Relaxed crystal structures

Ir4GaGe3 (R3), relaxed in r2SCAN+rVV10:
{"group": "R3", "cell": {"a": 6.867, "c": 8.511}, "sites": [["Ir", "3a", 0, 0, 0.135], ["Ir", "9b", 0.3436, 0.4191, 0.2819], ["Ga", "3a", 0, 0, 0.8357], ["Ge", "9b", 0.951, 0.2308, 0.3835]]}

Os4GaGe3 (R3), relaxed in r2SCAN+rVV10:
{"group": "R3", "cell": {"a": 6.843, "c": 8.496}, "sites": [["Os", "3a", 0, 0, 0.133], ["Os", "9b", 0.3374, 0.4177, 0.2909], ["Ga", "3a", 0, 0, 0.8431], ["Ge", "9b", 0.9515, 0.2293, 0.3892]]}

Ru2GaGe (Fm-3m), relaxed in r2SCAN+rVV10:
{"group": "Fm-3m", "cell": {"a": 5.98}, "sites": [["Ru", "8c", 0.25, 0.25, 0.25], ["Ga", "4a", 0, 0, 0], ["Ge", "4b", 0.5, 0.5, 0.5]]}

Ir2GaGe (Pmn21), relaxed in r2SCAN+rVV10:
{"group": "Pmn2_1", "cell": {"a": 3.646, "b": 5.542, "c": 6.127}, "sites": [["Ir", "2a", 0, 0.7633, 0.192], ["Ir", "2a", 0, 0.2551, 0.2794], ["Ge", "2a", 0, 0.9373, 0.57], ["Ga", "2a", 0, 0.4431, 0.8995]]}

Ir2GaGe (Pmn21), relaxed in PBEsol:
{"group": "Pmn2_1", "cell": {"a": 3.722, "b": 5.495, "c": 6.025}, "sites": [["Ir", "2a", 0, 0.7665, 0.192], ["Ir", "2a", 0, 0.258, 0.2904], ["Ge", "2a", 0, 0.9306, 0.5807], ["Ga", "2a", 0, 0.4378, 0.898]]}

Ru4GaGe3 (R3), relaxed in r2SCAN+rVV10:
{"group": "R3", "cell": {"a": 6.795, "c": 8.423}, "sites": [["Ru", "3a", 0, 0, 0.133], ["Ru", "9b", 0.3413, 0.4198, 0.2868], ["Ga", "3a", 0, 0, 0.8404], ["Ge", "9b", 0.9527, 0.2301, 0.3858]]}

ReGaGe (P4/nmm), relaxed in r2SCAN+rVV10:
{"group": "P4/nmm", "origin": 2, "cell": {"a": 3.253, "c": 8.119}, "sites": [["Re", "2c", 0.25, 0.25, 0.2409], ["Ga", "2c", 0.25, 0.25, 0.5805], ["Ge", "2c", 0.25, 0.25, 0.9079]]}

ReGaGe (I4mm), relaxed in r2SCAN+rVV10:
{"group": "I4mm", "cell": {"a": 3.249, "c": 8.122}, "sites": [["Re", "2a", 0, 0, 0], ["Ga", "2a", 0, 0, 0.3311], ["Ge", "2a", 0, 0, 0.6576]]}

ReOsGaGe2 (I4mm), relaxed in r2SCAN+rVV10:
{"group": "I4mm", "cell": {"a": 3.183, "c": 14.061}, "sites": [["Ga", "2a", 0, 0, 0], ["Re", "2a", 0, 0, 0.3908], ["Os", "2a", 0, 0, 0.6133], ["Ge", "2a", 0, 0, 0.1992], ["Ge", "2a", 0, 0, 0.8086]]}

Os2GaGe2 (P-4c2), relaxed in r2SCAN:
{"group": "P-4c2", "cell": {"a": 5.765, "c": 9.372}, "sites": [["Os", "2c", 0, 0, 0], ["Os", "2b", 0.5, 0.5, 0.25], ["Os", "4i", 0, 0.5, 0.1204], ["Ga", "4f", 0.1701, 0.1701, 0.75], ["Ge", "8j", 0.3464, 0.2125, 0.0884]]}

Re2GaGe2Si (P4mm), relaxed in r2SCAN:
{"group": "P4mm", "cell": {"a": 3.247, "c": 8.062}, "sites": [["Re", "1a", 0, 0, 0], ["Re", "1b", 0.5, 0.5, 0.4946], ["Si", "1b", 0.5, 0.5, 0.1628], ["Ga", "1a", 0, 0, 0.3235], ["Ge", "1a", 0, 0, 0.6499], ["Ge", "1b", 0.5, 0.5, 0.8337]]}

RuIr3GaGe3 (R3), relaxed in r2SCAN+rVV10:
{"group": "R3", "cell": {"a": 6.83, "c": 8.663}, "sites": [["Ru", "3a", 0, 0, 0.134], ["Ir", "9b", 0.3306, 0.4202, 0.2948], ["Ga", "3a", 0, 0, 0.8481], ["Ge", "9b", 0.9433, 0.2248, 0.3907]]}

Ru4GaGe3 (Im-3m), relaxed in r2SCAN+rVV10:
{"group": "Im-3m", "cell": {"a": 5.989}, "sites": [["Ru", "8c", 0.25, 0.25, 0.25], ["Ga", "2a", 0, 0, 0], ["Ge", "6b", 0, 0.5, 0.5]]}

Ru4GaGe3 (P4/mmm), relaxed in r2SCAN+rVV10:
{"group": "P4/mmm", "cell": {"a": 2.996, "c": 11.99}, "sites": [["Ga", "1a", 0, 0, 0], ["Ge", "2g", 0, 0, 0.2464], ["Ge", "1b", 0, 0, 0.5], ["Ru", "2h", 0.5, 0.5, 0.1286], ["Ru", "2h", 0.5, 0.5, 0.3759]]}
